Relaxed surfaces of Mn5GeB2 (I4/mcm)

Miller indices refer to the conventional cell with roughly a = 5.7 Å, c = 10.6 Å. A slab's termination, or an adsorbate's site, needn't be the most stable one. Unless it was free, the lattice is the bulk crystal's, which may come from another functional.

A (001) slab (8 B, 4 Ge and 20 Mn atoms, net moment 46.3 μB), relaxed in r2SCAN:
32
Lattice="5.6451 0 0 0 5.6451 0 0 0 25.0412" pbc="T T F"
Ge 0 0 7.041
Mn 1.843 1.015 8.395
Mn 4.63 1.843 8.395
Mn 1.015 3.802 8.395
Mn 3.802 4.63 8.395
Mn 0 0 9.806
B 3.485 0.662 9.827
B 0.662 2.161 9.827
Mn 2.823 2.823 9.834
B 4.983 3.485 9.827
B 2.161 4.983 9.827
Mn 1.856 0.956 11.246
Mn 4.689 1.856 11.246
Mn 0.956 3.789 11.246
Mn 3.789 4.689 11.246
Ge 0 0 12.528
Ge 2.823 2.823 12.513
Mn 3.778 0.966 13.795
Mn 0.966 1.867 13.795
Mn 4.679 3.778 13.795
Mn 1.867 4.679 13.795
Mn 0 0 15.207
B 2.161 0.662 15.214
B 4.983 2.161 15.214
Mn 2.823 2.823 15.236
B 0.662 3.484 15.214
B 3.484 4.983 15.214
Mn 3.838 0.979 16.647
Mn 0.979 1.808 16.647
Mn 4.666 3.838 16.647
Mn 1.808 4.666 16.647
Ge 2.823 2.823 18

A (001) slab (8 B, 4 Ge and 20 Mn atoms, net moment 45.8 μB), relaxed in r2SCAN with the first 16 atoms held:
32
Lattice="5.6451 0 0 0 5.6451 0 0 0 23.7646" pbc="T T F"
Mn 0 0 9.83
B 2.155 0.667 9.83
B 4.978 2.155 9.83
Mn 2.823 2.823 9.83
B 0.667 3.49 9.83
B 3.49 4.978 9.83
Mn 3.786 0.963 11.244
Mn 0.963 1.859 11.244
Mn 4.682 3.786 11.244
Mn 1.859 4.682 11.244
Ge 0 0 12.521
Ge 2.823 2.823 12.521
Mn 1.859 0.963 13.797
Mn 4.682 1.859 13.797
Mn 0.963 3.786 13.797
Mn 3.786 4.682 13.797
Ge 0 0 7.123
Ge 2.823 2.823 7.123
Mn 3.815 0.992 8.414
Mn 0.992 1.83 8.414
Mn 4.653 3.815 8.414
Mn 1.83 4.653 8.414
Mn 0 0 15.227
B 3.484 0.662 15.197
B 0.662 2.161 15.197
Mn 2.823 2.823 15.227
B 4.983 3.484 15.197
B 2.161 4.983 15.197
Mn 1.821 1.001 16.64
Mn 4.644 1.821 16.64
Mn 1.001 3.824 16.64
Mn 3.824 4.644 16.64

A (105) slab (24 B, 12 Ge and 60 Mn atoms, net moment 138.8 μB), relaxed in r2SCAN with the first 39 atoms held:
96
Lattice="5.6451 0 0 -2.8226 15.1037 0 0 0 27.8267" pbc="T T F"
Mn -1.859 11.422 11.481
Ge 2.823 7.429 11.637
Mn 3.786 3.437 11.793
B 0.667 14.286 11.902
Mn 0.963 2.6 12.112
Mn 2.823 13.663 12.14
Mn 1.859 9.621 12.168
B -0.667 13.039 12.378
Mn -0.963 8.784 12.487
Ge 0 4.792 12.643
Mn 4.682 0.8 12.799
B 2.155 11.649 12.908
Mn 0 11.025 13.145
Mn -0.963 15.066 13.118
Mn 0.963 6.984 13.173
B 3.49 10.402 13.383
Mn 3.786 6.147 13.492
Ge 2.823 2.155 13.648
Mn 0.963 13.266 13.804
B 0.667 9.011 13.913
Mn -1.859 12.429 14.123
Mn 1.859 4.347 14.179
Mn 2.823 8.388 14.151
B -0.667 7.764 14.389
Mn 4.682 3.51 14.498
Ge 2.823 14.621 14.654
Mn 1.859 10.629 14.81
B 2.155 6.374 14.919
Mn -0.963 9.792 15.129
Mn 0.963 1.709 15.184
Mn 0 5.75 15.156
B 3.49 5.127 15.394
Mn 3.786 0.872 15.503
Ge 0 11.984 15.659
Mn 0.963 7.991 15.815
B 0.667 3.737 15.924
Mn 3.786 7.154 16.134
Mn 2.823 3.113 16.162
Mn -0.963 14.176 16.19
Mn 3.85 7.552 7.162
Ge 0.004 2.82 7.533
Mn 1.039 6.793 7.459
B 3.529 9.61 7.923
Mn 0.056 9.122 7.993
Mn 4.662 5.007 8.166
B 2.26 8.475 8.286
Mn 1.847 4.241 8.443
Mn -1.095 11.32 8.716
B -0.646 7.01 8.923
Mn 2.832 6.435 9.139
Mn 3.8 2.355 9.152
Mn 2.01 10.468 9.176
Mn 1.02 1.585 9.447
B 0.679 5.821 9.401
Ge 2.72 12.812 9.443
Mn 3.867 8.638 9.816
B 3.49 4.43 9.898
Mn 0.007 3.809 10.123
Mn 0.982 7.872 10.071
Mn 1.793 14.912 10.188
B 2.164 3.197 10.372
Mn -0.971 14.082 10.418
Ge 0.03 10.097 10.616
Mn -0.958 6.053 10.805
B 4.987 1.818 10.903
Mn 2.817 1.197 11.148
Mn 1.874 5.216 11.128
Mn 0.99 12.272 11.183
B 0.671 0.572 11.372
B 4.989 2.491 16.387
Mn 1.867 13.348 16.508
Ge 2.847 9.33 16.721
B 2.163 1.103 16.921
Mn 1.821 5.339 16.866
Mn 4.637 4.509 17.092
Mn 0.007 0.487 17.155
Mn -1.836 11.543 17.231
B 0.665 14.975 17.397
Mn 1.048 10.79 17.471
Ge -0.1 6.615 17.798
Mn 0.978 2.688 17.868
B -2.149 13.585 17.931
Mn -0.772 8.95 18.049
Mn 3.843 1.905 18.14
Mn 0.026 12.987 18.183
B 2.196 12.374 18.425
Mn 1.734 8.038 18.57
Ge 2.863 4.079 18.746
Mn 1.813 0.106 18.847
B -0.59 10.947 18.961
Mn 1.865 14.449 19.142
B 0.731 9.827 19.357
Mn 2.917 10.194 19.507
Mn -1.788 12.599 19.86
Mn 1.011 11.821 20.171
Ge 0.037 14.029 20.777

A (102) slab (24 B, 12 Ge and 60 Mn atoms, net moment 151.1 μB), relaxed in r2SCAN:
96
Lattice="5.6451 0 0 0 15.5972 0 0 0 24.9379" pbc="T T F"
Mn 0.106 0.04 7.348
B 3.552 0.443 7.281
Mn 4.529 2.358 7.308
Mn 1.783 6.158 7.32
Mn 5.539 7.838 7.348
B 2.094 8.241 7.281
Mn 1.116 10.157 7.308
Mn 3.862 13.957 7.32
Ge 2.676 3.952 7.398
Ge 2.97 11.75 7.398
Mn 4.621 5.461 7.861
Mn 1.024 13.259 7.861
B 3.416 7.355 8.082
B 2.229 15.153 8.082
Mn 2.056 1.732 8.154
Mn 3.589 9.53 8.154
B 0.607 6.257 9.108
B 5.038 14.056 9.108
Mn 0.977 4.13 9.239
Mn 4.668 11.928 9.239
Mn 3.869 0.259 9.389
Mn 1.776 8.057 9.389
Ge 0.025 1.883 9.487
Ge 5.62 9.681 9.487
Mn 2.8 5.765 9.563
Mn 2.845 13.563 9.563
Mn 3.774 3.457 9.762
Mn 1.871 11.256 9.762
Mn 4.655 7.445 9.911
Mn 0.99 15.243 9.911
B 4.965 5.285 10.028
B 0.68 13.083 10.028
Mn 1.858 2.056 11.128
B 2.157 4.201 11.051
Mn 3.787 9.854 11.128
B 3.489 11.999 11.051
Mn 0.965 6.039 11.24
Mn 4.68 13.838 11.24
Mn 5.644 3.718 11.501
Ge 2.82 7.626 11.514
Mn 0.001 11.517 11.501
Ge 2.825 15.424 11.514
Mn 4.701 1.412 11.746
Mn 0.944 9.21 11.746
B 3.5 3.23 11.943
Mn 3.778 5.386 11.86
B 2.145 11.029 11.943
Mn 1.867 13.184 11.86
B 0.678 2.151 12.995
B 4.967 9.95 12.995
Mn 4.69 7.794 13.078
Mn 0.955 15.593 13.078
Mn 1.879 3.97 13.192
Mn 3.767 11.768 13.192
Mn 2.821 1.663 13.436
Ge 0.003 5.554 13.424
Mn 2.824 9.462 13.436
Ge 5.642 13.353 13.424
Mn 1.857 7.141 13.697
Mn 3.788 14.94 13.697
Mn 4.681 3.326 13.81
Mn 0.964 11.124 13.81
B 4.979 1.181 13.887
B 0.666 8.979 13.887
B 2.142 0.097 14.91
B 3.503 7.896 14.91
Mn 3.812 5.735 15.027
Mn 1.833 13.534 15.027
Mn 0.952 1.924 15.176
Mn 4.693 9.723 15.176
Mn 0.023 7.415 15.375
Mn 5.622 15.214 15.375
Ge 2.848 3.499 15.451
Mn 1.046 5.123 15.548
Ge 2.797 11.297 15.451
Mn 4.599 12.921 15.548
Mn 3.8 1.252 15.699
Mn 1.845 9.05 15.699
B 2.215 6.923 15.83
B 3.43 14.721 15.83
Mn 4.879 3.65 16.784
Mn 0.766 11.448 16.784
B 5.051 5.826 16.856
B 0.594 13.624 16.856
Mn 3.847 7.719 17.077
Mn 1.798 15.518 17.077
Ge 5.498 1.43 17.54
Ge 0.147 9.228 17.54
Mn 1.706 3.023 17.629
Mn 2.929 5.342 17.59
Mn 1.039 7.022 17.618
Mn 3.939 10.822 17.629
Mn 2.716 13.14 17.59
Mn 4.606 14.82 17.618
B 0.729 4.939 17.657
B 4.916 12.737 17.657

A (103) slab (16 B, 8 Ge and 40 Mn atoms, net moment 92.2 μB), relaxed in r2SCAN with the first 24 atoms held:
64
Lattice="5.6451 0 0 -2.8226 10.0325 0 0 0 26.3098" pbc="T T F"
Mn 2.823 3.389 10.924
Mn 3.786 5.716 11.121
B 0.667 2.826 11.282
Mn 0.963 4.96 11.601
Ge 0 7.214 11.681
Mn 0.963 9.468 11.762
B 3.49 1.57 12.08
Mn -1.859 8.712 12.242
Mn 0 1.007 12.438
Mn 4.682 3.334 12.634
B 2.155 0.443 12.796
Mn 1.859 2.578 13.115
Ge 2.823 4.832 13.195
Mn 1.859 7.086 13.275
B 2.155 9.22 13.594
Mn -0.963 6.33 13.756
Mn 0 8.657 13.952
Mn 3.786 0.952 14.148
B -2.155 8.094 14.31
Mn 0.963 0.196 14.629
Ge 0 2.45 14.709
Mn 0.963 4.703 14.789
B 0.667 6.838 15.108
Mn 3.786 3.947 15.27
Ge -0.074 4.247 7.087
Mn -1.003 6.511 7.243
Mn 2.732 8.224 7.553
B -0.72 8.614 7.635
Mn 1.813 5.785 7.676
Mn 1.099 0.485 8.039
B 0.601 7.594 8.251
Ge 2.942 2.026 8.494
Mn 0.777 9.728 8.743
Mn 3.828 4.211 8.812
B 3.454 6.316 9.058
Mn 1.008 3.436 9.18
Mn -0.003 5.762 9.42
Mn -1.041 8.047 9.673
B 2.147 5.214 9.776
Mn 1.846 7.357 10.059
Ge 2.801 9.622 10.11
Mn 4.66 1.832 10.292
B -0.641 3.943 10.578
Mn 1.86 1.08 10.693
Mn 2.826 6.273 15.467
Mn 1.873 8.565 15.71
B -0.638 5.713 15.808
Mn -0.985 7.821 16.133
Ge 2.803 0.024 16.241
Mn 1.847 2.306 16.334
B 2.143 4.455 16.592
Mn 4.616 1.605 16.735
Mn 0.01 3.898 16.964
Mn 0.985 6.219 17.232
B 3.475 3.367 17.292
Mn 3.834 5.447 17.582
Mn -1.994 9.981 17.739
Ge 2.949 7.638 17.978
B 0.576 2.076 18.204
Mn 1.109 9.241 18.352
Mn 2.781 1.5 18.618
Mn 1.797 3.89 18.69
B 4.952 1.04 18.79
Mn 4.633 3.205 19.12
